Relaxed structures from a DFT study of these cases:
- Al (Fm-3m)
- pseudomorphic Al on TiN(111), with a full layer of O in the places of the next N

They can include metastable forms and reference structures, such as a clean host or a free molecule. Learned potentials proposed many of the starting structures, and made any amorphous part.

A clean slab (N3O2Ti4), relaxed in r2SCAN+rVV10 with the first 4 atoms held:
9
Lattice="2.5869 -1.4935 0 0 2.9871 0 0 0 31.2" pbc="T T F"
O 0 0 2
Ti 1.725 0 2.95
N 0.862 1.494 4.17
Ti 0 0 5.389
N 1.725 0 6.607
Ti 0.862 1.494 7.813
N 0 0 9.056
Ti 1.725 0 10.299
O 0.862 1.494 11.224

Whole layers (AlN3O2Ti4), relaxed in r2SCAN+rVV10 with the first 4 atoms held:
10
Lattice="2.5869 -1.4935 0 0 2.9871 0 0 0 31.2" pbc="T T F"
O 0 0 2
Ti 1.725 0 2.95
N 0.862 1.494 4.17
Ti 0 0 5.389
N 1.725 0 6.614
Ti 0.862 1.494 7.852
N 0 0 9.064
Ti 1.725 0 10.209
O 0.862 1.494 11.425
Al 1.725 0 13.251

Whole layers (AlN3O2Ti4), relaxed in r2SCAN+rVV10 with the first 4 atoms held:
10
Lattice="2.5869 -1.4935 0 0 2.9871 0 0 0 31.2" pbc="T T F"
O 0 0 2
Ti 1.725 0 2.95
N 0.862 1.494 4.17
Ti 0 0 5.389
N 1.726 -0.002 6.619
Ti 0.865 1.489 7.862
N 0.001 2.985 9.069
Ti 1.721 0.006 10.189
O 0.88 1.463 11.493
Al 2.217 -0.852 13.081

Whole layers (AlN3O2Ti4), relaxed in r2SCAN+rVV10 with the first 4 atoms held:
10
Lattice="2.5869 -1.4935 0 0 2.9871 0 0 0 31.2" pbc="T T F"
O 0 0 2
Ti 1.725 0 2.95
N 0.862 1.494 4.17
Ti 0 0 5.389
N 1.723 -0.001 6.615
Ti 0.86 1.492 7.857
N 2.584 1.491 9.067
Ti 1.722 -0.002 10.204
O 0.859 1.491 11.396
Al 0.859 1.491 13.226

A clean slab (N3O2Ti4), relaxed in PBEsol with the first 4 atoms held:
9
Lattice="2.5869 -1.4935 0 0 2.9871 0 0 0 31.2" pbc="T T F"
O 0 0 2
Ti 1.725 0 2.95
N 0.862 1.494 4.17
Ti 0 0 5.389
N 1.725 0 6.591
Ti 0.862 1.494 7.788
N 0 0 9.02
Ti 1.725 0 10.251
O 0.862 1.494 11.178

Whole layers (AlN3O2Ti4), relaxed in PBEsol with the first 4 atoms held:
10
Lattice="2.5869 -1.4935 0 0 2.9871 0 0 0 31.2" pbc="T T F"
O 0 0 2
Ti 1.725 0 2.95
N 0.862 1.494 4.17
Ti 0 0 5.389
N 1.725 0 6.602
Ti 0.862 1.494 7.833
N 0 0 9.032
Ti 1.725 0 10.16
O 0.862 1.494 11.346
Al 0.862 1.494 13.185

A clean slab (N3O2Ti4), relaxed in rev-vdW-DF2 with the first 4 atoms held:
9
Lattice="2.5869 -1.4935 0 0 2.9871 0 0 0 31.2" pbc="T T F"
O 0 0 2
Ti 1.725 0 2.95
N 0.862 1.494 4.17
Ti 0 0 5.389
N 1.725 0 6.611
Ti 0.862 1.494 7.821
N 0 0 9.064
Ti 1.725 0 10.309
O 0.862 1.494 11.247

Whole layers (AlN3O2Ti4), relaxed in rev-vdW-DF2 with the first 4 atoms held:
10
Lattice="2.5869 -1.4935 0 0 2.9871 0 0 0 31.2" pbc="T T F"
O 0 0 2
Ti 1.725 0 2.95
N 0.862 1.494 4.17
Ti 0 0 5.389
N 1.725 0 6.62
Ti 0.862 1.494 7.862
N 0 0 9.073
Ti 1.725 0 10.217
O 0.862 1.494 11.418
Al 0.862 1.494 13.264

A clean slab (N3O2Ti4), relaxed in RPBE with the first 4 atoms held:
9
Lattice="2.5869 -1.4935 0 0 2.9871 0 0 0 31.2" pbc="T T F"
O 0 0 2
Ti 1.725 0 2.95
N 0.862 1.494 4.17
Ti 0 0 5.389
N 1.725 0 6.642
Ti 0.862 1.494 7.875
N 0 0 9.134
Ti 1.725 0 10.396
O 0.862 1.494 11.356

Whole layers (AlN3O2Ti4), relaxed in RPBE with the first 4 atoms held:
10
Lattice="2.5869 -1.4935 0 0 2.9871 0 0 0 31.2" pbc="T T F"
O 0 0 2
Ti 1.725 0 2.95
N 0.862 1.494 4.17
Ti 0 0 5.389
N 1.725 0 6.649
Ti 0.862 1.494 7.91
N 0 0 9.143
Ti 1.725 0 10.303
O 0.862 1.494 11.529
Al 0.862 1.494 13.395

Whole layers (Al2N3O2Ti4), relaxed in r2SCAN+rVV10 with the first 4 atoms held:
11
Lattice="2.5869 -1.4935 0 0 2.9871 0 0 0 31.2" pbc="T T F"
O 0 0 2
Ti 1.725 0 2.95
N 0.862 1.494 4.17
Ti 0 0 5.389
N 1.725 -0.001 6.623
Ti 0.864 1.491 7.866
N 2.586 -1.492 9.075
Ti 1.719 0.009 10.175
O 0.885 1.454 11.601
Al 2.297 -0.992 12.978
Al 1.484 0.417 15.112

Whole layers (Al2N3O2Ti4), relaxed in r2SCAN+rVV10 with the first 4 atoms held:
11
Lattice="2.5869 -1.4935 0 0 2.9871 0 0 0 31.2" pbc="T T F"
O 0 0 2
Ti 1.725 0 2.95
N 0.862 1.494 4.17
Ti 0 0 5.389
N 1.725 0 6.617
Ti 0.862 1.494 7.859
N 0 0 9.067
Ti 1.725 0 10.206
O 0.862 1.494 11.406
Al 0.862 1.494 13.228
Al 1.724 0 15.396

Whole layers (Al2N3O2Ti4), relaxed in r2SCAN+rVV10 with the first 4 atoms held:
11
Lattice="2.5869 -1.4935 0 0 2.9871 0 0 0 31.2" pbc="T T F"
O 0 0 2
Ti 1.725 0 2.95
N 0.862 1.494 4.17
Ti 0 0 5.389
N 1.725 0 6.616
Ti 0.862 1.494 7.859
N 0 0 9.066
Ti 1.724 0 10.205
O 0.862 1.494 11.403
Al 0.862 1.494 13.225
Al 0 0 15.394

Whole layers (Al2N3O2Ti4), relaxed in r2SCAN+rVV10 with the first 4 atoms held:
11
Lattice="2.5869 -1.4935 0 0 2.9871 0 0 0 31.2" pbc="T T F"
O 0 0 2
Ti 1.725 0 2.95
N 0.862 1.494 4.17
Ti 0 0 5.389
N 1.726 -0.002 6.623
Ti 0.864 1.491 7.866
N 2.586 -1.492 9.073
Ti 1.719 0.011 10.175
O 0.89 1.446 11.593
Al 2.185 -0.797 12.998
Al 0.4 2.293 15.138

Whole layers (Al2N3O2Ti4), relaxed in PBEsol with the first 4 atoms held:
11
Lattice="2.5869 -1.4935 0 0 2.9871 0 0 0 31.2" pbc="T T F"
O 0 0 2
Ti 1.725 0 2.95
N 0.862 1.494 4.17
Ti 0 0 5.389
N 1.725 0 6.604
Ti 0.862 1.494 7.836
N 0 0 9.033
Ti 1.725 0 10.164
O 0.862 1.494 11.356
Al 0.862 1.494 13.19
Al 1.725 0 15.38

Whole layers (Al2N3O2Ti4), relaxed in rev-vdW-DF2 with the first 4 atoms held:
11
Lattice="2.5869 -1.4935 0 0 2.9871 0 0 0 31.2" pbc="T T F"
O 0 0 2
Ti 1.725 0 2.95
N 0.862 1.494 4.17
Ti 0 0 5.389
N 1.725 0 6.622
Ti 0.862 1.494 7.865
N 0 0 9.075
Ti 1.725 0 10.22
O 0.862 1.494 11.427
Al 0.862 1.494 13.268
Al 1.725 0 15.488

Whole layers (Al2N3O2Ti4), relaxed in RPBE with the first 4 atoms held:
11
Lattice="2.5869 -1.4935 0 0 2.9871 0 0 0 31.2" pbc="T T F"
O 0 0 2
Ti 1.725 0 2.95
N 0.862 1.494 4.17
Ti 0 0 5.389
N 1.725 0 6.65
Ti 0.862 1.494 7.911
N 0 0 9.142
Ti 1.725 0 10.306
O 0.862 1.494 11.536
Al 0.862 1.494 13.4
Al 1.725 0 15.642

Whole layers (Al3N3O2Ti4), relaxed in r2SCAN+rVV10 with the first 4 atoms held:
12
Lattice="2.5869 -1.4935 0 0 2.9871 0 0 0 31.2" pbc="T T F"
O 0 0 2
Ti 1.725 0 2.95
N 0.862 1.494 4.17
Ti 0 0 5.389
N 1.725 0 6.615
Ti 0.862 1.494 7.855
N 0 0 9.065
Ti 1.725 0 10.208
O 0.862 1.494 11.391
Al 0.862 1.493 13.231
Al 0 2.986 15.457
Al 0.862 1.492 17.744

Whole layers (Al3N3O2Ti4), relaxed in r2SCAN+rVV10 with the first 4 atoms held:
12
Lattice="2.5869 -1.4935 0 0 2.9871 0 0 0 31.2" pbc="T T F"
O 0 0 2
Ti 1.725 0 2.95
N 0.862 1.494 4.17
Ti 0 0 5.389
N 1.725 -0.001 6.622
Ti 0.864 1.491 7.865
N 2.586 -1.492 9.073
Ti 1.719 0.01 10.175
O 0.887 1.451 11.607
Al 2.298 -0.992 12.974
Al 1.486 0.414 15.096
Al 2.355 -1.091 17.333

Whole layers (Al3N3O2Ti4), relaxed in r2SCAN+rVV10 with the first 4 atoms held:
12
Lattice="2.5869 -1.4935 0 0 2.9871 0 0 0 31.2" pbc="T T F"
O 0 0 2
Ti 1.725 0 2.95
N 0.862 1.494 4.17
Ti 0 0 5.389
N 1.725 -0.001 6.622
Ti 0.863 1.492 7.865
N 2.586 -1.491 9.075
Ti 1.719 0.009 10.176
O 0.884 1.456 11.608
Al 2.293 -0.985 12.976
Al 1.473 0.435 15.088
Al 0.593 1.96 17.31

Whole layers (Al3N3O2Ti4), relaxed in r2SCAN+rVV10 with the first 4 atoms held:
12
Lattice="2.5869 -1.4935 0 0 2.9871 0 0 0 31.2" pbc="T T F"
O 0 0 2
Ti 1.725 0 2.95
N 0.862 1.494 4.17
Ti 0 0 5.389
N 1.725 0 6.615
Ti 0.862 1.494 7.855
N 0 0 9.065
Ti 1.724 0 10.208
O 0.862 1.494 11.39
Al 0.862 1.493 13.232
Al 2.586 1.493 15.459
Al 1.724 0 17.741

Whole layers (Al3N3O2Ti4), relaxed in r2SCAN+rVV10 with the first 4 atoms held:
12
Lattice="2.5869 -1.4935 0 0 2.9871 0 0 0 31.2" pbc="T T F"
O 0 0 2
Ti 1.725 0 2.95
N 0.862 1.494 4.17
Ti 0 0 5.389
N 1.724 0 6.616
Ti 0.862 1.494 7.855
N 0 0 9.065
Ti 1.724 0 10.209
O 0.862 1.494 11.393
Al 0.862 1.493 13.233
Al 1.725 0 15.459
Al 0.863 1.493 17.748

Whole layers (Al3N3O2Ti4), relaxed in r2SCAN+rVV10 with the first 4 atoms held:
12
Lattice="2.5869 -1.4935 0 0 2.9871 0 0 0 31.2" pbc="T T F"
O 0 0 2
Ti 1.725 0 2.95
N 0.862 1.494 4.17
Ti 0 0 5.389
N 1.724 0 6.616
Ti 0.861 1.493 7.855
N 2.585 1.493 9.065
Ti 1.723 -0.001 10.209
O 0.86 1.492 11.393
Al 0.86 1.492 13.235
Al 1.726 0.001 15.462
Al 0.006 0.003 17.745

Whole layers (Al3N3O2Ti4), relaxed in PBEsol with the first 4 atoms held:
12
Lattice="2.5869 -1.4935 0 0 2.9871 0 0 0 31.2" pbc="T T F"
O 0 0 2
Ti 1.725 0 2.95
N 0.862 1.494 4.17
Ti 0 0 5.389
N 1.725 0 6.603
Ti 0.862 1.494 7.833
N 0 0 9.031
Ti 1.725 0 10.166
O 0.862 1.494 11.344
Al 0.862 1.494 13.195
Al 0 0 15.443
Al 1.725 0 17.736

Whole layers (Al3N3O2Ti4), relaxed in rev-vdW-DF2 with the first 4 atoms held:
12
Lattice="2.5869 -1.4935 0 0 2.9871 0 0 0 31.2" pbc="T T F"
O 0 0 2
Ti 1.725 0 2.95
N 0.862 1.494 4.17
Ti 0 0 5.389
N 1.725 0 6.621
Ti 0.862 1.493 7.862
N 0 2.986 9.073
Ti 1.725 -0.001 10.223
O 0.862 1.493 11.415
Al 0.862 1.492 13.274
Al 0 2.983 15.553
Al 1.725 -0.004 17.879

Whole layers (Al3N3O2Ti4), relaxed in RPBE with the first 4 atoms held:
12
Lattice="2.5869 -1.4935 0 0 2.9871 0 0 0 31.2" pbc="T T F"
O 0 0 2
Ti 1.725 0 2.95
N 0.862 1.494 4.17
Ti 0 0 5.389
N 1.725 0 6.65
Ti 0.862 1.494 7.908
N 0 0 9.141
Ti 1.725 0.001 10.308
O 0.863 1.494 11.52
Al 0.863 1.495 13.406
Al 0.001 0.002 15.709
Al 1.726 0.002 18.047
